Relaxed point defects in Ag2HgSnS4 (I-42m)

Each is one defect in a periodic cell, named by the atoms that it adds and removes. Nearby atoms may have rearranged, and its site needn't be the most stable one. Unless it was free, the lattice is the bulk crystal's, which may come from another functional.

One S vacancy (Ag12Hg6S23Sn6, charge +2), relaxed in r2SCAN:
47
Lattice="2.877 -8.6309 -5.9733 2.877 8.6309 -5.9733 8.6309 -2.877 5.9733" pbc="T T T"
Ag 5.702 -3.105 -8.928
Ag 8.959 -0.433 -8.415
Ag 5.383 3.186 -8.436
S 4.175 -4.459 -7.432
S 7.03 -1.515 -7.375
S 4.313 1.237 -7.444
Sn 6.271 -5.18 -6.61
Sn 5.778 0.017 -5.954
Hg 2.862 -2.698 -5.918
Hg 8.876 -2.712 -5.901
Hg 8.634 2.906 -5.882
S 7.226 -4.361 -4.592
S 12.855 -4.5 -4.487
S 4.431 -1.363 -4.477
S 7.117 1.397 -4.489
S 4.39 4.366 -4.547
S 10.231 -1.267 -4.38
Ag 5.794 -2.962 -3.102
Ag 2.819 -0.006 -3.128
Ag 8.59 -5.791 -3.017
Ag 11.461 -3.011 -3.02
Ag 8.561 0.035 -2.92
Ag 5.703 2.887 -2.914
S 10.007 -9.975 -1.471
S 9.925 -4.288 -1.485
S 7.212 -1.563 -1.524
S 1.548 -1.472 -1.509
S 4.181 1.406 -1.537
S 10.018 1.547 -1.52
S 7.283 4.28 -1.478
S 7.313 -7.232 -1.374
S 4.309 -4.17 -1.414
Hg 11.134 5.366 -0.359
Hg 11.495 0.014 -0.081
Sn 8.594 -2.88 -0.026
Sn 2.872 -2.833 0.023
Hg 5.814 -0.056 -0.022
Sn 8.586 2.811 -0.034
Sn 8.722 -8.589 0.075
S 9.992 -1.493 1.384
S 4.152 -1.353 1.45
S 7.205 1.484 1.44
S 10.185 -7.287 1.483
S 7.267 -4.209 1.513
Ag 8.716 -5.776 2.897
Ag 5.681 -2.761 2.901
Ag 8.575 -0.075 2.86

One S vacancy (Ag12Hg6S23Sn6, charge -2), loosely relaxed in r2SCAN:
47
Lattice="2.877 -8.6309 -5.9733 2.877 8.6309 -5.9733 8.6309 -2.877 5.9733" pbc="T T T"
Hg 6.448 0.644 -10.256
Ag 5.741 -2.76 -9.196
Ag 8.762 -0.336 -8.781
Ag 5.436 2.942 -8.782
S 4.508 -4.344 -7.612
S 7.059 -1.501 -7.355
S 4.218 1.261 -7.383
Hg 3.034 -2.949 -6.154
Sn 5.725 -0.03 -5.975
Sn 5.515 -5.986 -5.918
Hg 8.7 -2.98 -5.867
S 12.896 -4.274 -4.696
S 7.125 -4.456 -4.608
S 7.117 1.359 -4.554
S 4.432 4.381 -4.587
S 4.32 -1.366 -4.519
S 10.142 -1.295 -4.52
Ag 5.745 -2.962 -3.157
Ag 8.631 -5.818 -3.13
Ag 11.424 -3.037 -3.101
Ag 5.817 2.951 -2.996
Ag 2.771 -0.034 -2.937
Ag 8.566 -0.017 -2.945
S 4.236 1.567 -1.641
S 7.259 -7.283 -1.522
S 4.241 -4.293 -1.543
S 9.943 -4.316 -1.476
S 7.192 -1.591 -1.507
S 9.989 1.52 -1.525
S 7.32 4.305 -1.53
S 10.072 -10.101 -1.375
S 1.39 -1.446 -1.403
Hg 5.734 0.171 -0.208
Sn 8.685 -8.685 -0.088
Hg 5.754 -5.779 -0.056
Sn 2.831 -2.839 -0.144
Sn 8.601 -2.906 -0.034
Hg 11.414 0.046 0.039
Sn 8.661 2.926 -0.028
S 4.235 -1.457 1.311
S 10.054 -7.268 1.368
S 7.229 -4.27 1.447
S 7.306 1.443 1.375
S 9.921 -1.522 1.457
Ag 8.735 -5.735 2.94
Ag 5.802 -2.693 2.903
Ag 8.578 -0.011 3.117

One S vacancy (Ag12Hg6S23Sn6, charge +1, atomic moments summing to 0.7 μB), relaxed in r2SCAN:
47
Lattice="2.877 -8.6309 -5.9733 2.877 8.6309 -5.9733 8.6309 -2.877 5.9733" pbc="T T T"
Ag 5.62 -3.02 -8.956
Ag 8.975 -0.46 -8.42
Ag 5.36 3.204 -8.448
S 4.18 -4.506 -7.438
S 7.034 -1.495 -7.366
S 4.308 1.253 -7.431
Sn 6.533 -4.968 -6.834
Hg 2.997 -2.786 -6.015
Sn 5.772 0.012 -5.951
Hg 8.641 2.913 -5.91
Sn 5.741 5.793 -5.919
Hg 8.806 -2.775 -5.747
S 12.816 -4.464 -4.51
S 7.208 -4.401 -4.521
S 4.418 -1.361 -4.483
S 7.139 1.39 -4.507
S 4.375 4.369 -4.522
S 10.235 -1.256 -4.371
Ag 5.784 -2.954 -3.101
Ag 2.801 -0.009 -3.131
Ag 8.611 -5.8 -2.995
Ag 11.439 -3.005 -2.994
Ag 8.55 0.019 -2.912
Ag 5.74 2.829 -2.925
S 9.996 -9.971 -1.472
S 7.207 -1.571 -1.498
S 1.544 -1.491 -1.499
S 4.162 1.35 -1.546
S 10.005 1.54 -1.504
S 7.267 4.288 -1.458
S 7.318 -7.247 -1.379
S 9.948 -4.307 -1.444
S 4.292 -4.161 -1.41
Hg 11.131 5.365 -0.383
Hg 5.752 0.025 -0.105
Sn 8.599 -2.891 -0.028
Hg 11.486 0.018 -0.048
Sn 8.558 2.809 -0.034
Sn 8.727 -8.584 0.087
S 9.975 -1.5 1.394
S 7.199 1.465 1.428
S 10.174 -7.257 1.479
S 7.262 -4.214 1.514
S 4.178 -1.376 1.451
Ag 8.701 -5.778 2.914
Ag 5.679 -2.778 2.926
Ag 8.58 -0.062 2.868

One S vacancy (Ag12Hg6S23Sn6, charge -1, atomic moments summing to 0.7 μB), loosely relaxed in r2SCAN:
47
Lattice="2.877 -8.6309 -5.9733 2.877 8.6309 -5.9733 8.6309 -2.877 5.9733" pbc="T T T"
Ag 5.716 -2.819 -9.171
Ag 8.72 -0.345 -8.819
Ag 5.438 2.927 -8.803
S 4.453 -4.36 -7.558
S 7.038 -1.496 -7.396
S 4.245 1.25 -7.423
Hg 2.96 -2.915 -6.085
Sn 5.599 -5.913 -5.992
Sn 5.721 -0.03 -5.979
Hg 8.666 -2.973 -5.896
S 12.951 -4.249 -4.659
Hg 3.676 -7.864 -4.634
S 7.081 -4.483 -4.578
S 7.126 1.336 -4.553
S 4.429 4.372 -4.587
S 4.327 -1.367 -4.512
S 10.107 -1.333 -4.521
Ag 8.623 -5.828 -3.085
Ag 11.424 -3.038 -3.097
Ag 5.741 -2.945 -3.11
Ag 5.837 2.937 -3.039
Ag 2.787 -0.023 -2.915
Ag 8.588 -0.01 -2.93
S 4.264 1.57 -1.592
S 7.224 -7.307 -1.527
S 4.225 -4.301 -1.543
S 9.932 -4.308 -1.481
S 7.2 -1.577 -1.5
S 10.004 1.536 -1.521
S 7.296 4.28 -1.504
S 10.073 -10.115 -1.361
S 1.394 -1.422 -1.38
Sn 8.65 -8.711 -0.094
Hg 5.755 -5.768 -0.051
Sn 2.827 -2.841 -0.143
Hg 5.773 0.132 -0.127
Sn 8.599 -2.902 -0.019
Hg 11.42 0.03 0.022
Sn 8.705 2.954 -0.015
S 4.241 -1.47 1.325
S 10.02 -7.293 1.373
S 7.333 1.494 1.393
S 7.228 -4.271 1.453
S 9.942 -1.521 1.458
Ag 5.785 -2.73 2.941
Ag 8.743 -5.713 2.952
Ag 8.553 -0.029 3.102

One Ag vacancy (Ag11Hg6S24Sn6, charge -1), loosely relaxed in r2SCAN:
47
Lattice="2.877 -8.6309 -5.9733 2.877 8.6309 -5.9733 8.6309 -2.877 5.9733" pbc="T T T"
Ag 5.74 -2.827 -8.964
S 4.538 1.457 -7.5
S 4.403 -4.372 -7.45
S 7.134 -1.348 -7.434
Sn 5.735 -5.771 -5.974
Hg 8.637 -2.853 -5.964
Sn 5.727 0.012 -5.982
Hg 2.976 2.815 -6.031
Hg 2.956 -8.535 -5.916
S 7.128 -4.387 -4.526
S 12.874 -4.337 -4.526
S 4.399 -1.408 -4.514
S 10.173 -1.378 -4.515
S 7.145 1.33 -4.503
S 4.375 4.419 -4.507
S 4.295 -6.958 -4.449
Ag 5.669 -8.551 -3.067
Ag 8.625 -5.758 -2.968
Ag 2.865 -0.033 -2.996
Ag 8.658 -0.026 -2.964
Ag 5.754 2.869 -3.039
Ag 8.617 5.733 -3.002
Ag 5.688 -2.985 -2.92
Ag 11.586 -2.811 -2.903
S 9.966 -10.008 -1.47
S 7.223 -7.261 -1.459
S 4.081 -4.345 -1.533
S 10.025 -4.245 -1.456
S 1.468 -1.517 -1.454
S 7.246 -1.544 -1.469
S 4.245 1.504 -1.481
S 7.249 4.223 -1.469
S 10.024 1.5 -1.448
Hg 5.66 -5.687 -0.059
Sn 8.643 -8.591 0.001
Sn 2.89 -2.887 -0.028
Sn 8.637 -2.89 0.004
Hg 5.761 0.008 0.005
Sn 8.66 2.893 -0.008
Hg 11.452 -5.841 0.081
S 10.006 -1.496 1.45
S 10.089 -7.414 1.532
S 7.269 -4.276 1.456
S 4.227 -1.492 1.467
S 7.282 1.521 1.458
Ag 8.688 -5.843 2.914
Ag 8.626 -0.01 3.014

One Hg vacancy (Ag12Hg5S24Sn6, charge -2), loosely relaxed in r2SCAN:
47
Lattice="2.877 -8.6309 -5.9733 2.877 8.6309 -5.9733 8.6309 -2.877 5.9733" pbc="T T T"
Ag 5.715 -2.829 -9.057
S 7.131 -1.375 -7.461
S 4.371 1.367 -7.463
S 4.446 -4.365 -7.436
Hg 2.889 -2.938 -5.964
Hg 8.691 -2.854 -5.977
Sn 5.759 0.002 -6.014
Hg 2.882 2.911 -5.978
Sn 5.725 -5.785 -5.907
S 4.321 -7.181 -4.624
S 12.946 -4.313 -4.609
S 7.168 -4.36 -4.522
S 4.38 -1.336 -4.526
S 10.154 -1.321 -4.514
S 7.121 1.36 -4.529
S 4.424 4.383 -4.533
Ag 5.694 -8.597 -3.09
Ag 2.917 -5.798 -3.08
Ag 11.542 -2.947 -3.068
Ag 8.644 -5.772 -2.969
Ag 5.732 -2.89 -3.01
Ag 8.608 -0.011 -2.972
Ag 5.759 2.872 -2.987
Ag 2.822 -0.055 -2.912
Ag 11.546 2.921 -2.888
S 7.226 -7.279 -1.474
S 4.238 -4.281 -1.477
S 4.237 1.529 -1.459
S 9.955 1.504 -1.45
S 7.272 4.216 -1.459
S 10.081 -10.059 -1.353
S 10.01 -4.227 -1.444
S 7.24 -1.527 -1.439
S 1.443 -1.443 -1.367
Sn 8.685 -8.66 -0.072
Sn 2.842 -2.834 -0.083
Hg 5.781 -5.734 -0.017
Sn 8.631 -2.874 0.027
Hg 5.693 0.015 0.042
Sn 8.667 2.92 0.078
S 9.951 -7.239 1.468
S 7.264 -4.243 1.494
S 4.255 -1.573 1.467
S 10.01 -1.499 1.477
S 7.269 1.47 1.471
Ag 5.811 -2.81 3.086
Ag 8.606 -0.043 3.079

One Hg vacancy (Ag12Hg5S24Sn6, charge -1, atomic moments summing to 0.8 μB), loosely relaxed in r2SCAN:
47
Lattice="2.877 -8.6309 -5.9733 2.877 8.6309 -5.9733 8.6309 -2.877 5.9733" pbc="T T T"
Ag 5.667 -2.784 -9.063
S 7.129 -1.363 -7.469
S 4.378 1.371 -7.458
S 4.44 -4.374 -7.433
Hg 2.9 -2.914 -5.977
Hg 8.674 -2.863 -5.997
Sn 5.761 0.003 -6
Sn 5.74 -5.78 -5.916
S 12.963 -4.283 -4.658
S 4.314 -7.198 -4.63
S 7.159 -4.36 -4.514
S 10.156 -1.359 -4.497
S 4.384 -1.34 -4.511
S 7.124 1.358 -4.508
S 4.381 4.393 -4.497
Ag 5.712 -8.564 -3.102
Ag 2.939 -5.812 -3.101
Ag 11.577 -2.966 -3.072
Ag 8.633 -5.765 -2.97
Ag 5.724 -2.901 -3
Ag 8.616 -0.021 -2.978
Ag 5.759 2.882 -2.995
Ag 2.827 -0.067 -2.918
S 7.225 -7.275 -1.456
S 4.221 -4.284 -1.459
S 4.238 1.518 -1.458
S 9.968 1.508 -1.461
S 7.278 4.224 -1.468
S 10.068 -10.055 -1.366
S 10.006 -4.233 -1.441
S 1.442 -1.451 -1.372
S 7.235 -1.535 -1.432
Sn 8.673 -8.671 -0.058
Sn 2.825 -2.841 -0.052
Hg 5.767 -5.735 -0.009
Sn 8.634 -2.874 0.034
Hg 5.722 0.026 0.031
Hg 11.5 0.023 -0.004
Sn 8.664 2.912 0.063
S 9.978 -7.258 1.484
S 7.261 -4.258 1.507
S 4.245 -1.548 1.483
S 10.009 -1.504 1.493
S 7.274 1.483 1.485
Ag 5.815 -2.797 3.049
Ag 8.703 -5.716 3.051
Ag 8.599 -0.04 3.072

One Sn vacancy (Ag12Hg6S24Sn5, charge -4), loosely relaxed in r2SCAN:
47
Lattice="2.877 -8.6309 -5.9733 2.877 8.6309 -5.9733 8.6309 -2.877 5.9733" pbc="T T T"
Hg 5.742 -0.011 -11.829
Ag 8.546 -0.103 -8.88
Ag 5.834 -2.834 -8.84
Ag 5.691 2.879 -8.841
S 4.337 -4.388 -7.412
S 6.944 -1.206 -7.396
S 4.557 1.226 -7.421
Hg 8.456 -2.626 -6.226
Hg 3.139 2.698 -6.2
Sn 5.751 -5.727 -5.983
Sn 11.468 0.005 -5.971
Sn 5.757 5.731 -5.973
Hg 3.045 -2.672 -5.669
Hg 8.381 2.691 -5.722
S 7.164 -4.389 -4.552
S 4.555 -1.189 -4.58
S 4.398 -7.088 -4.48
S 12.833 -4.417 -4.454
S 10.151 -1.431 -4.545
S 6.968 1.18 -4.536
S 4.353 4.404 -4.523
Ag 5.692 -2.814 -3.136
Ag 2.931 -0.11 -3.095
Ag 8.624 0.086 -3.086
Ag 5.823 2.805 -3.095
Ag 8.608 -5.749 -2.97
Ag 11.497 2.848 -3
Ag 8.601 5.707 -2.995
Ag 11.541 -2.773 -2.858
S 7.242 -7.254 -1.453
S 7.301 -1.533 -1.513
S 4.209 1.516 -1.499
S 9.983 -10.025 -1.446
S 9.996 -4.27 -1.44
S 4.314 -4.204 -1.439
S 1.49 -1.488 -1.435
S 10.018 1.482 -1.417
S 7.217 4.235 -1.432
Hg 5.77 -0.011 -0.113
Sn 8.659 -2.867 -0.001
Sn 8.64 2.888 -0.026
S 10.019 -7.266 1.41
S 7.263 -4.248 1.425
S 4.257 -1.472 1.434
S 10.015 -1.478 1.442
S 7.254 1.504 1.432
Ag 8.636 -0.021 2.988

One Sn vacancy (Ag12Hg6S24Sn5, charge -3, atomic moments summing to 0.8 μB), loosely relaxed in r2SCAN:
47
Lattice="2.877 -8.6309 -5.9733 2.877 8.6309 -5.9733 8.6309 -2.877 5.9733" pbc="T T T"
Hg 5.743 0.002 -11.843
Ag 5.816 -2.878 -8.877
Ag 8.585 -0.071 -8.877
Ag 5.716 2.892 -8.861
S 6.976 -1.258 -7.459
S 4.545 1.245 -7.459
S 4.324 -4.392 -7.41
Hg 8.449 -2.659 -6.171
Hg 3.105 2.679 -6.173
Sn 5.752 -5.725 -5.989
Sn 11.474 0.006 -5.97
Sn 5.756 5.734 -5.964
Hg 3.029 -2.694 -5.666
Hg 8.438 2.716 -5.719
S 4.562 -1.177 -4.644
S 6.974 1.21 -4.563
S 4.407 -7.092 -4.483
S 7.133 -4.367 -4.534
S 12.834 -4.418 -4.46
S 10.127 -1.405 -4.517
S 4.372 4.372 -4.496
Ag 5.632 -2.78 -3.125
Ag 2.962 -0.144 -3.088
Ag 8.604 0.121 -3.093
Ag 5.848 2.805 -3.085
Ag 8.606 -5.73 -2.978
Ag 11.486 2.859 -2.997
Ag 8.606 5.708 -2.991
Ag 11.528 -2.772 -2.887
S 7.288 -1.521 -1.521
S 4.214 1.515 -1.503
S 9.98 -10.023 -1.442
S 7.248 -7.24 -1.44
S 10.001 -4.27 -1.444
S 4.308 -4.212 -1.423
S 1.49 -1.498 -1.429
S 10.021 1.473 -1.41
S 7.216 4.24 -1.421
Hg 5.765 -0.011 -0.102
Sn 8.659 -2.859 -0.02
Sn 8.628 2.87 -0.007
S 10.012 -7.272 1.435
S 7.274 -4.229 1.43
S 10.035 -1.503 1.448
S 4.251 -1.478 1.45
S 7.243 1.492 1.45
Ag 8.649 -0.037 2.974

One interstitial S atom (Ag12Hg6S25Sn6, charge -2), loosely relaxed in r2SCAN:
49
Lattice="2.877 -8.6309 -5.9733 2.877 8.6309 -5.9733 8.6309 -2.877 5.9733" pbc="T T T"
Ag 6.133 -2.897 -8.828
S 10.407 -1.063 -8.086
S 4.436 -4.293 -7.496
S 7.088 -1.001 -7.519
S 4.355 1.422 -7.448
Hg 8.824 -2.547 -6.3
Sn 5.776 -5.704 -6.056
Sn 5.598 -0.006 -5.949
Hg 8.293 2.935 -5.83
Hg 2.851 8.205 -5.805
S 7.249 -4.223 -4.817
S 4.362 4.394 -4.703
S 4.725 -7.32 -4.58
S 4.323 -1.437 -4.487
S 12.83 -4.667 -4.359
S 10.173 -1.32 -4.44
S 6.924 1.365 -4.409
Ag 2.93 -6.131 -3.323
Ag 11.298 2.785 -3.27
Ag 8.496 -5.655 -3.144
Ag 11.594 -2.858 -3.082
Ag 5.853 -3.031 -3.049
Ag 8.594 0.025 -3.037
Ag 5.777 3.256 -2.955
Ag 2.879 0.022 -2.917
Ag 6.121 -7.647 -2.649
S 4.174 -4.435 -1.749
S 1.348 -1.59 -1.698
S 4.288 1.627 -1.606
S 10.071 -4.186 -1.49
S 7.25 -1.548 -1.535
S 9.976 1.474 -1.471
S 7.52 4.252 -1.479
S 10.713 -9.818 -0.941
S 7.569 -6.506 -0.939
Sn 2.804 -2.987 -0.39
Sn 8.594 -8.689 -0.154
Sn 8.575 -2.932 -0.056
Hg 5.515 -0.118 -0.08
Hg 11.406 -0.066 0.01
Sn 8.543 2.721 0.028
Hg 11.344 -5.855 0.055
S 4.121 -1.77 1.101
S 9.951 -1.575 1.44
S 7.097 1.376 1.444
S 9.987 -7.381 1.524
S 7.104 -4.077 1.506
Ag 8.591 -0.004 2.93
Ag 6.556 -2.658 3.386

One interstitial S atom (Ag12Hg6S25Sn6, charge -1, atomic moments summing to 0.8 μB), relaxed in r2SCAN:
49
Lattice="2.877 -8.6309 -5.9733 2.877 8.6309 -5.9733 8.6309 -2.877 5.9733" pbc="T T T"
Ag 5.669 2.786 -9.14
Ag 5.859 -2.909 -9.002
S 10.071 -1.395 -7.806
S 6.917 -1.229 -7.476
S 4.335 1.432 -7.469
S 4.451 -4.313 -7.416
Sn 11.399 -0.101 -6.147
Sn 5.828 -5.713 -6.009
Hg 8.741 -2.754 -5.992
Sn 5.636 0.073 -5.965
Hg 2.909 2.904 -5.973
Hg 2.855 -2.913 -5.889
Hg 8.505 3.013 -5.929
Hg 3.023 8.511 -5.878
S 7.235 -4.29 -4.624
S 4.454 4.437 -4.634
S 4.539 -7.132 -4.503
S 12.901 -4.448 -4.5
S 4.344 -1.338 -4.469
S 7.075 1.404 -4.524
S 10.2 -1.285 -4.338
Ag 8.78 -5.626 -3.114
Ag 5.796 -2.895 -3.051
Ag 11.56 -2.91 -3.02
Ag 8.598 0.095 -2.999
Ag 5.754 2.99 -3.025
Ag 2.84 0.031 -2.914
Ag 5.732 -8.259 -2.659
S 4.212 -4.331 -1.682
S 1.391 -1.573 -1.633
S 7.302 -1.516 -1.544
S 10.084 1.473 -1.495
S 4.272 1.569 -1.542
S 7.4 4.066 -1.499
S 10.071 -4.214 -1.43
S 10.4 -9.934 -1.331
S 7.389 -6.814 -1.349
Sn 2.882 -2.889 -0.266
Hg 5.747 -0.023 -0.086
Sn 8.658 -2.836 -0.036
Sn 8.709 2.774 -0.012
S 4.227 -1.565 1.155
S 9.947 -7.342 1.354
S 10.041 -1.494 1.432
S 7.281 1.44 1.43
S 7.231 -4.122 1.465
Ag 8.55 -5.837 2.761
Ag 8.76 0.082 2.95
Ag 6.044 -2.829 3.201

One interstitial Ag atom (Ag13Hg6S24Sn6, charge +1), relaxed in r2SCAN:
49
Lattice="2.877 -8.6309 -5.9733 2.877 8.6309 -5.9733 8.6309 -2.877 5.9733" pbc="T T T"
Ag 5.769 2.815 -8.967
Ag 5.505 -2.801 -8.88
Ag 8.624 -0.005 -8.928
S 4.298 -4.446 -7.451
S 7.129 -1.443 -7.482
S 4.417 1.161 -7.503
Sn 5.751 -5.715 -5.982
Sn 11.459 0.009 -5.95
Hg 8.599 -2.825 -5.872
Sn 5.811 -0.16 -5.948
Hg 8.576 2.79 -5.937
Hg 4.056 2.921 -5.932
S 4.433 -7.12 -4.509
S 7.092 -4.371 -4.483
S 12.844 -4.25 -4.508
S 4.349 -1.434 -4.518
S 7.068 1.291 -4.474
S 10.028 -1.251 -4.448
S 4.451 4.686 -4.386
Ag 8.585 -5.753 -2.971
Ag 5.652 -2.958 -2.959
Ag 11.28 -2.904 -3.048
Ag 5.766 2.918 -3.049
Ag 8.602 5.774 -2.986
Ag 3.013 -0.039 -2.912
Ag 8.569 0.031 -2.75
S 9.94 -9.97 -1.457
S 4.26 1.59 -1.493
S 9.909 1.81 -1.548
S 7.135 4.384 -1.471
S 7.228 -7.257 -1.449
S 4.165 -4.282 -1.394
S 9.936 -4.277 -1.43
S 7.163 -1.587 -1.421
S 1.503 -1.445 -1.441
Hg 11.503 -11.388 -0.011
Hg 11.458 -5.796 -0.018
Sn 8.494 -3.016 0.049
Sn 2.99 -2.681 -0.001
Ag 9.869 0.031 0.009
Hg 5.801 0.145 -0.029
Sn 8.546 3.096 -0.012
S 10.012 -7.317 1.484
S 7.142 -4.357 1.531
S 4.344 -1.369 1.478
S 7.277 1.615 1.457
S 9.89 -1.742 1.572
Ag 8.795 -5.689 2.918
Ag 8.566 -0.04 2.911

One interstitial Hg atom (Ag12Hg7S24Sn6, charge +2), loosely relaxed in r2SCAN:
49
Lattice="2.877 -8.6309 -5.9733 2.877 8.6309 -5.9733 8.6309 -2.877 5.9733" pbc="T T T"
Ag 5.537 -2.8 -8.865
Ag 8.64 0.008 -8.904
Ag 5.776 2.822 -8.933
S 7.157 -1.456 -7.486
S 4.404 1.127 -7.505
S 4.325 -4.43 -7.432
Hg 2.891 -8.462 -5.957
Sn 5.762 -5.718 -5.965
Sn 5.803 -0.211 -5.961
Hg 8.562 2.772 -5.973
Hg 4.329 2.928 -5.967
Sn 11.445 0.012 -5.932
Hg 8.575 -2.827 -5.834
S 4.44 -7.109 -4.484
S 7.124 -4.405 -4.455
S 12.875 -4.263 -4.502
S 4.338 -1.441 -4.501
S 7.012 1.319 -4.511
S 10.024 -1.258 -4.428
S 4.455 4.722 -4.439
Ag 11.259 -2.955 -3.084
Ag 8.657 -5.801 -2.994
Ag 5.693 -2.947 -2.976
Ag 5.724 2.949 -3.041
Ag 8.547 5.763 -3.026
Ag 2.984 -0.015 -2.943
Ag 8.49 0.029 -2.858
S 9.85 1.824 -1.569
S 1.479 -1.407 -1.464
S 4.247 1.593 -1.507
S 7.108 4.395 -1.472
S 9.868 -10.038 -1.424
S 7.251 -7.24 -1.448
S 9.959 -4.298 -1.419
S 4.182 -4.242 -1.402
S 7.171 -1.568 -1.415
Hg 11.456 -5.831 0.027
Sn 8.437 -3.085 -0.002
Sn 3.003 -2.616 -0.035
Hg 9.931 0.031 -0.033
Hg 5.776 0.189 -0.029
Sn 8.5 3.163 0.025
S 7.356 1.555 1.449
S 10.009 -7.339 1.51
S 7.124 -4.377 1.542
S 9.817 -1.72 1.548
S 4.348 -1.329 1.472
Ag 8.797 -5.688 2.915
Ag 8.526 -0.067 3.11

One interstitial Sn atom (Ag12Hg6S24Sn7, charge +4), loosely relaxed in r2SCAN:
49
Lattice="2.877 -8.6309 -5.9733 2.877 8.6309 -5.9733 8.6309 -2.877 5.9733" pbc="T T T"
Ag 5.271 -3.037 -8.985
Ag 5.769 2.826 -8.991
Ag 8.528 -0.125 -8.831
S 6.908 -1.604 -7.62
S 4.374 1.126 -7.588
S 4.266 -4.53 -7.289
Hg 4.229 2.943 -6.106
Sn 5.752 -0.191 -6.015
Sn 5.889 -5.759 -5.906
Hg 8.481 -2.768 -5.934
Sn 11.424 -0.039 -5.927
S 12.826 -4.247 -4.552
S 7.096 1.296 -4.623
S 9.919 -1.277 -4.463
S 4.482 4.713 -4.549
S 4.504 -7.123 -4.449
S 7.255 -4.428 -4.434
S 4.343 -1.375 -4.45
Ag 11.201 -2.933 -3.165
Ag 5.765 2.9 -3.212
Ag 5.759 -2.933 -3.055
Ag 11.408 2.76 -2.954
Ag 8.736 -5.826 -2.888
Ag 2.913 0.093 -2.878
Ag 8.578 0.185 -2.849
S 7.013 4.536 -1.726
S 1.478 -1.5 -1.578
S 7.253 -7.34 -1.519
S 4.25 -4.256 -1.49
S 7.272 -1.554 -1.519
S 4.337 1.625 -1.545
S 10.023 -4.27 -1.394
S 9.738 -10.316 -1.281
S 9.862 1.668 -1.257
Hg 5.841 0.064 -0.208
Sn 8.418 3.384 -0.229
Hg 5.775 -5.811 -0.101
Sn 3.068 -2.634 -0.131
Sn 8.54 -2.953 -0.025
Hg 0.204 0.047 0.04
Hg 11.393 -5.74 0.214
Sn 9.788 0.938 1.243
S 7.373 1.691 1.313
S 4.307 -1.231 1.388
S 9.935 -7.345 1.539
S 7.229 -4.33 1.489
S 9.936 -1.518 1.505
Ag 5.709 -2.785 2.685
Ag 8.85 -0.763 3.667

One interstitial Sn atom (Ag12Hg6S24Sn7, charge +2), loosely relaxed in r2SCAN:
49
Lattice="2.877 -8.6309 -5.9733 2.877 8.6309 -5.9733 8.6309 -2.877 5.9733" pbc="T T T"
Ag 5.775 2.822 -8.981
Ag 5.379 -2.808 -8.891
Ag 8.61 -0.081 -8.852
S 4.336 1.152 -7.56
S 7.028 -1.494 -7.524
S 4.273 -4.457 -7.291
Hg 4.239 3.011 -6.106
Sn 5.735 -0.163 -5.996
Hg 8.623 2.779 -6.014
Sn 5.819 -5.753 -5.921
Hg 8.545 -2.791 -5.885
Sn 11.442 -0.036 -5.932
S 12.79 -4.238 -4.598
S 7.011 1.338 -4.582
S 4.469 -7.147 -4.463
S 7.235 -4.463 -4.458
S 4.325 -1.406 -4.49
S 9.936 -1.228 -4.452
S 4.531 4.786 -4.542
Ag 11.203 -2.921 -3.15
Ag 5.711 -2.995 -3.116
Ag 5.661 2.935 -3.145
Ag 8.745 -5.885 -2.95
Ag 2.922 0.076 -2.964
Ag 8.452 0.118 -2.852
Ag 11.484 2.73 -2.862
S 7.026 4.512 -1.676
S 1.507 -1.483 -1.551
S 7.277 -7.307 -1.489
S 4.242 -4.268 -1.473
S 7.163 -1.607 -1.516
S 4.273 1.595 -1.523
S 9.771 -10.237 -1.353
S 9.968 -4.27 -1.445
S 9.813 1.606 -1.348
Sn 8.447 3.287 -0.236
Sn 3.114 -2.597 -0.123
Hg 5.916 0.154 -0.148
Sn 8.455 -3.013 -0.037
Hg 0.14 0.047 0.015
Hg 11.336 -5.746 0.13
Sn 10.007 0.872 1.273
S 7.435 1.635 1.334
S 4.362 -1.221 1.391
S 9.946 -7.343 1.531
S 7.218 -4.423 1.492
S 9.838 -1.683 1.456
Ag 5.719 -2.847 2.69
Ag 8.894 -0.653 3.581

One interstitial Sn atom (Ag12Hg6S24Sn7, charge +3, atomic moments summing to 0.8 μB), loosely relaxed in r2SCAN:
49
Lattice="2.877 -8.6309 -5.9733 2.877 8.6309 -5.9733 8.6309 -2.877 5.9733" pbc="T T T"
Ag 5.334 -2.954 -8.953
Ag 5.767 2.808 -8.981
Ag 8.572 -0.116 -8.822
S 6.949 -1.55 -7.576
S 4.34 1.135 -7.571
S 4.268 -4.492 -7.279
Hg 4.231 2.98 -6.107
Sn 5.74 -0.171 -6.003
Hg 3.045 -8.577 -5.943
Sn 5.85 -5.762 -5.904
Hg 8.5 -2.78 -5.916
Sn 11.436 -0.039 -5.933
S 12.809 -4.243 -4.574
S 7.058 1.321 -4.608
S 4.342 -1.394 -4.462
S 9.928 -1.258 -4.467
S 4.508 4.75 -4.547
S 4.489 -7.145 -4.448
S 7.245 -4.448 -4.442
Ag 11.194 -2.94 -3.167
Ag 5.715 2.912 -3.185
Ag 5.753 -2.958 -3.066
Ag 8.748 -5.85 -2.916
Ag 2.92 0.076 -2.914
Ag 8.546 0.169 -2.863
Ag 11.438 2.755 -2.923
S 7.017 4.521 -1.7
S 1.484 -1.491 -1.565
S 7.268 -7.324 -1.507
S 4.24 -4.262 -1.488
S 7.233 -1.563 -1.524
S 4.302 1.615 -1.534
S 10 -4.27 -1.412
S 9.754 -10.276 -1.321
S 9.848 1.641 -1.298
Hg 5.874 0.114 -0.18
Sn 8.43 3.337 -0.229
Hg 5.765 -5.826 -0.082
Sn 3.089 -2.612 -0.134
Sn 8.498 -2.974 -0.035
Hg 11.364 -5.739 0.19
Sn 9.887 0.902 1.257
S 7.407 1.655 1.324
S 4.329 -1.223 1.384
S 9.94 -7.351 1.538
S 7.219 -4.365 1.484
S 9.895 -1.605 1.487
Ag 5.704 -2.811 2.689
Ag 8.871 -0.696 3.627
